Relaxed structures: amorphous Ge40Ti37Nb23 oxide

A learned potential made each cell by melting and quenching, and DFT then relaxed it at 0 K.

A cell of the glass, with its volume free (Ge13Nb8O70Ti12), relaxed in r2SCAN+rVV10:
103
Lattice="11.1186 0 0 0 11.1186 0 0 0 11.1186" pbc="T T T"
O 4.563 5.105 0.124
O 1.821 5.112 0.243
Ti 2.847 6.539 0.198
O 10.83 9.546 0.17
O 4.497 0.562 0.398
O 1.548 7.882 0.432
O 7.835 1.82 0.536
O 9.87 6.905 0.596
O 7.199 4.6 0.813
Ti 7.33 8.849 0.951
Ti 1.338 9.739 1.05
Ti 6.037 5.966 1.141
Ge 7.089 3.019 1.594
O 5.908 9.692 1.581
O 3.88 6.954 1.705
O 0.874 3.189 1.794
O 5.396 2.645 1.892
O 7.565 7.046 1.895
Ti 4.556 10.894 2.017
O 0.517 0.122 2.122
Ge 9.198 6.433 2.132
O 8.723 9.432 2.073
O 2.954 10.16 2.181
O 9.75 4.767 2.32
O 1.168 6.121 2.541
O 0.446 8.875 2.634
Ge 0.355 4.547 2.735
O 3.314 1.552 2.948
O 5.667 5.464 2.875
Ti 10.07 10.183 2.94
Ge 4.274 3.014 3.167
O 7.723 3.039 3.212
O 3.216 4.434 3.168
Ge 4.025 6.022 3.192
O 9.354 0.696 3.329
Ti 1.687 0.761 3.398
Ge 0.468 7.392 3.52
O 5.417 0.012 3.738
O 9.834 7.09 3.676
Ge 8.594 1.945 4.229
O 0.808 1.873 4.514
O 0.567 4.521 4.502
O 3.971 7.149 4.506
O 1.842 10.568 4.644
O 5.034 3.014 4.751
O 7.505 9.177 4.843
O 10.242 9.569 4.76
O 1.429 7.654 4.922
Nb 6.473 10.698 5.142
O 9.57 2.926 5.254
O 7.564 1.068 5.367
Nb 0.246 3.201 5.797
Ti 8.975 8.609 5.885
Nb 1.079 9.429 5.914
O 3.793 5.096 6.15
Nb 3.301 6.961 6.307
O 8.41 6.871 6.352
Nb 5.085 3.7 6.499
O 5.42 10.496 6.642
O 1.97 2.807 6.736
O 6.656 4.665 6.696
O 10.753 8.031 6.69
O 2.56 8.856 6.803
O 10.843 4.693 7.119
O 0.338 10.716 7.074
O 5.497 2.033 7.235
O 1.725 6.382 7.283
O 8.534 9.637 7.32
O 4.731 7.376 7.377
O 10.53 2.24 7.62
Nb 7.609 6.006 7.823
Nb 11.084 6.53 7.85
Ti 5.362 0.375 8.204
Ge 11.017 0.692 8.34
O 3.984 3.883 8.45
Ti 2.367 2.75 8.466
O 7.145 7.686 8.495
O 9.234 5.546 8.691
O 3.762 1.088 8.779
Ti 10.102 3.704 8.853
O 8.392 3.06 8.994
O 6.958 0.577 9.066
O 1.343 1.198 9.134
O 1.148 3.881 9.125
O 6.119 5.553 9.113
Ge 8.928 9.626 9.068
O 10.03 8.231 9.159
O 5.061 9.705 9.16
O 9.708 0.087 9.302
Nb 5.314 7.921 9.267
O 0.554 6.579 9.607
Ge 5.085 4.306 9.778
O 3.647 7.189 9.803
Ge 7.385 2.021 9.954
O 5.817 2.792 10.169
Ti 3.055 0.782 10.456
O 7.869 9.489 10.45
O 10.486 3.329 10.609
Ge 10.958 7.851 10.727
O 2.2 10.371 10.713
O 2.536 2.514 10.875
Ge 1.088 3.54 11.093
O 6.075 7.534 11.079

A cell of the glass, with its volume free (Ge13Nb8O70Ti12), relaxed in r2SCAN+rVV10:
103
Lattice="11.5043 0 0 0 11.5043 0 0 0 11.5043" pbc="T T T"
O 2.323 3.191 0.223
O 7.971 8.14 0.208
O 2.34 6.383 0.304
O 4.322 5.053 0.629
Ge 5.422 3.742 0.943
O 6.089 10.129 0.868
Ge 9.486 4.632 0.995
O 8.056 5.639 1.16
Nb 5.549 0.473 1.281
O 4.514 2.227 1.298
Nb 3.777 7.1 1.255
O 5.836 7.444 1.367
O 2.341 0.21 1.51
O 7.1 1.325 1.597
O 10.718 5.704 1.611
O 3.096 8.797 1.618
Nb 2.33 2.029 1.738
Ti 1.534 9.904 1.701
O 0.59 8.178 1.917
O 0.527 2.394 1.989
O 9.331 3.256 2.025
Ti 7.58 7.099 2.006
O 6.49 3.884 2.287
O 11.378 10.657 2.459
O 9.258 7.953 2.699
O 4.791 11.19 2.841
Nb 11.189 6.996 2.928
O 3.863 6.38 2.964
Ti 10.76 2.325 3.346
Nb 7.666 2.668 3.252
O 7.346 9.987 3.367
O 3.01 2.424 3.47
O 1.106 5.893 3.569
O 9.128 1.521 3.709
O 7.182 6.517 3.696
O 1.937 9.976 3.807
Ti 8.916 9.352 3.968
Ti 5.602 10.024 3.991
O 6.265 1.736 4.07
Ti 0.24 10.941 4.156
O 0.339 1.167 4.328
O 4.941 8.385 4.328
O 11.108 3.736 4.396
O 11.445 8.228 4.499
O 7.979 4.018 4.578
O 9.957 6.11 4.666
Ti 4.14 6.775 4.732
O 3.178 4.794 4.913
Ge 8.223 5.74 4.867
O 10.049 10.554 5.03
Ge 3.311 3.011 5.107
Nb 1.095 4.696 5.076
Ge 1.522 8.769 5.059
O 8.32 8.525 5.332
O 2.648 7.557 5.494
O 5.517 10.948 5.541
Ge 5.859 1.149 5.662
O 1.738 3.047 5.886
O 5.278 6.038 6.018
O 4.469 2.161 6.07
O 0.873 10.03 6.156
O 0.567 5.819 6.404
O 7.344 1.455 6.541
O 8.333 6.272 6.583
Ti 10.335 6.465 6.665
Nb 10.542 10.288 6.96
O 10.373 8.183 7.088
O 6.342 8.255 7.299
Ti 8.122 8.322 7.269
O 8.717 10.071 7.503
O 10.531 0.489 7.65
Ge 5.458 6.774 7.592
O 3.865 7.297 8.097
O 5.588 0.525 8.242
Ge 6.971 1.637 8.248
O 6.336 3.255 8.254
O 10.333 5.641 8.304
O 6.167 5.887 8.933
O 11.237 10.056 8.941
O 8.442 7.807 9.032
O 3.621 10.105 9.099
O 8.251 1.228 9.332
O 1.744 8.024 9.412
Ge 3.466 8.376 9.386
Ge 5.634 4.288 9.46
O 3.884 4.357 9.546
Ge 5.115 10.95 9.513
Nb 9.909 0.247 9.561
O 6.264 9.637 9.772
O 1.068 5.038 9.948
Ti 10.954 5.7 9.942
Ge 0.507 9.008 10.11
Ge 9.092 8.553 10.43
O 10.743 7.727 10.524
O 10.896 1.211 10.553
O 9.341 10.247 10.686
O 9.831 4.558 10.803
O 4.413 7.958 10.839
O 4.99 0.467 10.917
O 6.34 3.65 10.944
Ti 2.673 4.734 10.882
Ti 6.18 8.731 11.363
O 1.06 9.931 11.436

A cell of the glass, with its volume free (Ge13Nb6O65Ti12), relaxed in r2SCAN+rVV10:
96
Lattice="11.1604 0 0 0 11.1604 0 0 0 11.1604" pbc="T T T"
O 2.724 0.119 0.004
Ge 7.822 11.015 0.089
O 0.534 9.313 0.279
O 7.721 9.327 0.48
O 9.301 0.522 0.839
O 6.516 0.655 0.923
Ge 6.546 8.128 0.965
O 4.966 8.753 1.245
O 0.592 1.015 1.505
O 4.814 4.023 1.555
Ge 0.839 5.336 1.653
O 11.127 3.84 1.942
O 0.159 6.925 1.979
Ti 0.571 8.737 2.011
Ti 2.376 0.448 2.116
O 2.282 9.636 2.128
O 2.485 2.451 2.325
O 4.17 0.231 2.46
O 7.267 7.688 2.527
Ge 9.554 0.093 2.564
Ge 3.476 3.887 2.634
O 2.334 5.223 2.59
Ti 6.039 0.38 2.69
O 10.386 9.726 2.678
Ti 4.052 9.154 2.838
Ti 0.487 2.402 2.997
O 7.945 10.704 3.134
O 3.752 7.476 3.357
O 10.066 1.486 3.458
O 5.744 9.84 3.543
O 6.231 1.847 3.666
O 7.335 4.472 3.708
O 1.564 0.527 3.772
Ti 7.419 8.898 3.808
O 9.929 5.675 4.095
O 0.869 8.252 4.098
O 4.316 3.863 4.171
Ge 6.011 3.46 4.326
O 0.843 3.159 4.568
O 3.181 9.467 4.672
O 8.906 8.239 4.779
Ge 8.622 4.758 4.87
Nb 10.708 7.199 4.932
Nb 2.691 7.471 5.014
O 1.246 6.107 5.344
O 6.382 8.078 5.25
Ti 2.255 10.952 5.319
O 9.385 3.384 5.61
O 3.709 6.123 5.783
O 3.783 0.609 5.883
O 6.401 3.57 6.011
O 8.271 5.906 6.156
Nb 11.107 2.864 6.267
O 1.525 1.502 6.446
Nb 7.621 7.663 6.492
O 0.977 10.297 6.459
O 3.332 3.529 6.734
Ti 2.441 5.079 6.726
O 10.611 7.62 6.714
O 2.276 8.117 6.765
Ge 3.414 1.817 7.106
O 0.68 4.219 7.191
O 8.065 9.391 7.182
O 10.434 1.532 7.462
Ti 0.818 8.625 7.735
Ti 6.144 3.154 7.768
Ti 0.637 0.403 7.933
O 5.024 1.772 7.904
O 6.839 7.109 8.137
O 10.538 9.98 8.226
O 2.744 5.699 8.376
O 2.451 1.343 8.593
O 7.747 2.859 8.579
Ge 8.902 9.705 8.686
O 1.825 9.993 8.797
O 5.496 4.408 8.903
O 0.939 7.492 9.121
O 8.764 5.412 9.515
O 8.092 11.041 9.522
Ge 7.813 6.861 9.587
O 8.974 8.17 9.557
O 0.182 0.66 9.81
Ge 8.31 3.768 9.962
Nb 2.377 6.538 10.026
Ge 2.729 1.722 10.283
O 4.23 2.54 10.536
Ge 1.962 9.728 10.503
O 9.689 2.99 10.632
O 2.951 8.268 10.655
O 1.435 2.751 10.797
Nb 5.123 4.208 10.796
O 4.01 5.728 10.754
O 6.709 6.822 10.97
Ti 11.001 1.81 11.061
O 6.985 3.897 11.118
O 1.237 5.537 11.112

A cell of the glass, with its volume free (Ge13Nb8O70Ti12), relaxed in r2SCAN+rVV10:
103
Lattice="10.9717 0 0 0 10.9717 0 0 0 10.9717" pbc="T T T"
O 1.316 0.715 0.018
O 0.895 3.916 0.102
Ge 10.234 4.66 0.116
O 10.459 6.459 0.098
O 4.873 6.728 0.063
Nb 0.772 7.795 0.205
O 2.551 8.999 0.157
Ge 2.242 4.995 0.29
O 7.693 0.059 0.48
O 6.081 4.418 0.521
Ti 4.812 3.031 0.876
Ge 5.417 5.987 1.63
O 10.734 10.216 1.6
Ge 0.894 0.63 1.721
O 5.714 1.647 1.671
O 4.36 10.257 1.912
O 3.371 2.518 1.953
O 10.14 4.657 1.967
O 2.511 5.433 1.965
O 7.137 6.1 1.99
O 1.089 7.851 1.982
O 10.769 1.911 2.093
Ti 7.318 0.698 2.202
O 4.816 4.481 2.448
O 4.465 7.311 2.522
O 6.614 8.716 2.452
Ti 4.176 0.937 2.813
O 9.34 7.868 2.831
O 2.202 0.427 2.855
Ge 10.857 3.439 2.949
O 8.089 2.12 2.961
Ge 7.669 7.416 2.989
Ti 2.456 7.035 3.147
Ti 10.05 9.53 3.135
Ti 4.91 9.117 3.165
O 6.144 0.099 3.442
O 8.515 10.491 3.425
O 1.515 3.577 3.607
Nb 3.323 3.937 3.7
O 2.899 8.738 3.775
O 1.026 6.486 4.126
O 4.345 2.328 4.271
O 3.513 5.821 4.329
O 0.299 10.252 4.27
O 10.068 3.222 4.51
O 3.993 10.848 4.477
Ge 8.566 2.38 4.629
Ti 2.077 10.309 4.64
O 7.37 6.878 4.651
O 5.899 9.121 4.954
Ti 7.237 10.509 4.974
O 7.361 3.495 5.255
O 10.558 8.133 5.614
O 8.712 0.945 5.678
O 2.276 1.128 5.749
O 6.217 0.782 5.798
O 3.137 3.984 5.756
Ge 0.466 6.622 5.75
Ti 4.485 1.119 5.939
Ti 6.347 7.598 5.956
O 8.048 9.162 6.085
O 5.704 5.539 6.246
O 4.368 7.662 6.222
O 2.051 9.354 6.21
O 10.562 5.233 6.278
Nb 3.566 5.681 6.419
O 1.927 6.556 6.746
Nb 6.769 4.133 6.909
Ge 9.612 8.895 6.868
Ge 3.563 9.068 7.007
O 5.207 2.767 7.125
Ge 1.496 1.676 7.196
O 4.309 10.648 7.157
O 10.874 2.387 7.255
O 8.417 2.881 7.577
Ti 9.916 4.179 7.584
O 8.147 5.367 7.569
O 10.075 10.413 7.581
Ti 8.987 1.121 7.701
O 6.639 7.634 7.765
O 9.61 7.56 8.01
O 2.682 2.562 8.175
O 3.883 5.099 8.186
O 1.522 0.244 8.267
O 7.457 0.347 8.383
Ge 8.05 7.062 8.636
O 3.393 8.278 8.566
Nb 4.27 3.278 8.815
O 6.315 4.065 8.901
O 10.389 4.703 9.137
O 9.809 1.101 9.452
Nb 0.284 10.94 9.593
O 8.021 8.766 9.674
Nb 7.062 10.247 9.898
O 0.023 9.133 10.017
O 7.762 6.249 10.141
O 5.298 9.6 10.149
O 4.943 2.142 10.154
Ge 7.309 4.575 10.28
Nb 3.968 8.247 10.329
O 2.123 6.58 10.441
O 3.579 4.093 10.621
O 8.716 3.722 10.843

A cell of the glass, with its volume free (Ge13Nb8O70Ti12), relaxed in r2SCAN+rVV10:
103
Lattice="11.1833 0 0 0 11.1833 0 0 0 11.1833" pbc="T T T"
O 9.392 1.697 0.086
O 8.01 7.915 0.304
O 0.322 10.678 0.296
O 5.53 4.84 0.421
Ge 10.694 6.649 0.37
O 2.786 9.902 0.379
O 6.624 2.103 0.459
Ge 8.218 2.899 0.522
Ti 6.131 0.288 0.567
Ti 4.631 3.292 0.822
O 0.542 5.336 0.794
O 2.954 3.778 0.879
O 4.282 1.137 0.951
Ti 2.386 5.583 1.079
Ti 1.289 9.202 1.093
O 6.429 9.688 1.161
O 9.118 10.363 1.346
O 10.159 7.497 1.823
O 1.974 7.564 1.84
Ti 8.747 8.659 1.773
O 8.388 3.045 2.259
O 3.743 5.902 2.382
O 5.87 0.264 2.682
O 4.772 2.937 2.709
O 4.135 9.273 2.801
O 0.853 9.803 2.815
O 2.479 0.793 2.888
O 10.76 1.142 2.962
Ti 3.401 7.532 3.032
Nb 5.985 9.412 3.141
Nb 4.276 1.261 3.206
O 7.686 8.52 3.219
Ge 9.437 2.226 3.369
Ti 0.936 0.168 3.727
O 5.404 7.472 3.843
O 10.265 3.639 4.008
O 1.924 4.298 4.021
O 8.425 1.358 4.541
O 2.729 7.008 4.643
Ge 0.575 3.477 4.84
O 4.656 4.854 4.901
O 6.219 10.094 4.87
Ge 2.961 5.317 4.956
Ge 5.782 6.196 4.987
O 4.077 1.329 5.069
O 1.254 1.884 5.058
O 7.385 5.563 5.135
O 9.802 7.095 5.084
O 10.311 10.487 5.134
O 1.92 10.772 5.427
Ti 10.539 8.657 5.664
Ge 9.243 0.527 5.859
O 1.082 8.437 5.983
Ge 8.422 6.654 6.084
O 7.459 8.139 6.12
O 4.052 9.11 6.055
Ti 2.633 1.083 6.221
O 0.341 4.479 6.246
Nb 5.883 9.19 6.526
O 10.192 1.835 6.566
O 5.292 6.93 6.595
O 2.721 5.333 6.776
Nb 2.409 9.365 7.019
O 8.297 10.995 7.126
O 9.92 8.534 7.33
O 5.624 10.897 7.289
O 4.163 2.622 7.636
O 8.797 5.961 7.636
Ge 3.9 6.426 7.594
O 2.927 11.087 7.627
O 1.569 2.182 7.677
Nb 0.868 4.78 8.026
Ge 10.972 1.96 8.132
O 3.151 7.89 8.114
O 0.555 6.506 8.412
Ti 7.024 11.132 8.438
O 6.825 4.305 8.463
O 6.633 9.091 8.542
O 1.045 9.325 8.537
Ge 5.66 3.034 8.61
O 6.774 1.7 8.682
O 10.682 3.612 8.713
O 4.557 5.45 8.844
Ge 2.957 2.592 9.012
Nb 10.817 8.253 9.003
O 10.515 0.639 9.099
O 2.172 4.154 9.249
Ti 8.066 5.453 9.286
O 6.791 6.696 9.722
O 9.598 9.405 9.853
O 2.384 1.23 10.004
O 4.539 2.878 10.031
O 9.739 6.548 10.064
O 5.047 10.877 10.273
Nb 6.679 8.701 10.444
O 7.477 10.799 10.376
Ti 4.956 6.155 10.504
O 8.35 4.347 10.791
O 3.128 6.278 10.848
Ge 3.434 0.159 10.877
O 0.516 8.025 10.906
Nb 9.857 11.081 10.852
O 5.063 7.994 10.951

A cell of the glass, with its volume free (Ge13Nb8O70Ti12), relaxed in r2SCAN+rVV10:
103
Lattice="11.0655 0 0 0 11.0655 0 0 0 11.0655" pbc="T T T"
O 0.276 1.538 0.18
O 6.933 10.532 0.158
O 7.734 5.439 0.281
O 3.109 9.092 0.297
O 4.217 0.542 0.655
O 2.69 2.684 0.818
Ge 1.682 4.133 0.788
Ge 9.356 4.93 0.907
O 0.879 7.104 1.097
O 0.022 3.951 1.26
O 4.789 6.932 1.267
O 0.455 9.684 1.338
Ti 10.398 2.109 1.641
Ge 4.355 5.249 1.628
O 9.213 0.688 1.697
O 8.77 3.385 1.684
O 5.896 4.179 1.663
Ge 4.045 8.458 1.662
O 2.556 5.243 1.793
Nb 7.667 10.787 1.832
Ti 3.327 1.36 2.03
O 6.714 1.49 2.133
O 9.709 6.096 2.174
O 8.606 9.164 2.158
O 2.123 0.181 2.33
O 5.351 9.434 2.389
Ti 0.342 6.524 2.72
Ti 7.173 2.997 2.847
O 2.819 8.554 2.904
Ti 1.407 9.655 3.003
O 0.326 1.982 3.089
O 10.982 8.27 3.368
O 2.988 2.682 3.522
O 4.282 5.426 3.535
O 0.405 4.669 3.648
O 4.447 0.624 3.701
Ti 9.337 8.986 3.81
O 7.211 10.572 3.782
O 7.108 5.321 3.982
Ge 5.512 10.268 3.973
O 5.573 3.009 4.089
O 1.67 6.671 4.232
O 8.248 2.735 4.331
Nb 1.049 3.212 4.471
Ge 5.554 4.712 4.508
O 8.677 7.635 4.732
O 1.4 10.084 4.745
Ge 3.972 1.947 4.846
O 9.767 10.423 4.859
O 4.351 7.489 5.108
Nb 3.009 6.074 5.208
Ge 8.08 6.116 5.258
O 2.381 4.296 5.437
O 2.346 1.438 5.615
O 5.198 9.878 5.612
O 10.788 2.787 5.698
O 9.199 4.953 5.803
Ti 8.954 3.11 5.956
O 4.959 4.837 6.135
Ge 1.809 10.925 6.207
O 4.801 1.984 6.389
O 6.903 6.595 6.446
Ti 4.178 8.627 6.526
Ge 9.764 10.926 6.53
O 8.798 1.293 6.738
O 2.725 7.062 6.897
O 2.875 9.877 7.082
O 0.345 0.134 7.195
O 7.164 3.177 7.169
O 0.134 8.179 7.334
Ti 5.364 3.382 7.373
O 8.968 9.72 7.525
O 0.626 5.489 7.74
O 5.194 7.951 7.855
O 3.383 3.882 7.962
Ge 1.349 7.091 7.97
O 9.483 3.473 8.06
O 8.777 6.964 8.271
Nb 6.817 7.063 8.267
Ge 9.761 8.396 8.344
Ti 8.229 1.906 8.61
O 7.018 0.568 8.667
O 0.8 2.553 8.728
Nb 10.956 4.217 8.873
O 6.27 5.467 9.097
O 9.681 0.977 9.265
O 5.292 2.958 9.27
O 7.208 8.67 9.318
O 4.767 10.197 9.341
O 2.941 1.369 9.474
Ti 0.422 0.954 9.553
Nb 3.369 3.213 9.604
O 1.795 7.476 9.576
Ge 6.498 10.241 9.552
O 1.464 10.403 9.929
O 10.34 8.679 9.991
O 7.65 2.957 10.143
O 1.759 4.441 10.13
O 10.088 5.014 10.328
Ti 3.397 10.792 10.316
Nb 6.45 4.28 10.64
O 4.392 4.582 10.912
Nb 0.927 8.664 10.934
